Relaxed structures: Pt3CuSi6

In Pt3CuSi6, every Si atom was replaced by Ge or Sn. Each began in the structure of Pt3CuSi6, and the atoms and the lattice relaxed within its symmetry.

Pt3CuGe6 (R-3m), relaxed in PBEsol (VASP):
{"group": "R-3m", "cell": {"a": 4.068, "c": 36.312}, "sites": [["Cu", "3b", 0, 0, 0.5], ["Ge", "6c", 0, 0, 0.0735], ["Ge", "6c", 0, 0, 0.2003], ["Ge", "6c", 0, 0, 0.3606], ["Pt", "3a", 0, 0, 0], ["Pt", "6c", 0, 0, 0.4309]]}

Pt3CuSn6 (R-3m), relaxed in PBEsol (VASP):
{"group": "R-3m", "cell": {"a": 4.393, "c": 38.043}, "sites": [["Cu", "3b", 0, 0, 0.5], ["Pt", "3a", 0, 0, 0], ["Pt", "6c", 0, 0, 0.433], ["Sn", "6c", 0, 0, 0.0758], ["Sn", "6c", 0, 0, 0.1995], ["Sn", "6c", 0, 0, 0.3603]]}

Pt3CuGe6 (R-3m), held on the lattice of Pt3CuSi6, relaxed in r2SCAN (VASP):
{"group": "R-3m", "cell": {"a": 3.94, "c": 35.151}, "sites": [["Cu", "3b", 0, 0, 0.5], ["Ge", "6c", 0, 0, 0.0731], ["Ge", "6c", 0, 0, 0.1987], ["Ge", "6c", 0, 0, 0.361], ["Pt", "3a", 0, 0, 0], ["Pt", "6c", 0, 0, 0.4313]]}

Pt3CuGe6 (R-3m), held on the lattice of Pt3CuSi6, relaxed in PBEsol (VASP):
{"group": "R-3m", "cell": {"a": 3.926, "c": 35.084}, "sites": [["Cu", "3b", 0, 0, 0.5], ["Ge", "6c", 0, 0, 0.0732], ["Ge", "6c", 0, 0, 0.1983], ["Ge", "6c", 0, 0, 0.361], ["Pt", "3a", 0, 0, 0], ["Pt", "6c", 0, 0, 0.4314]]}
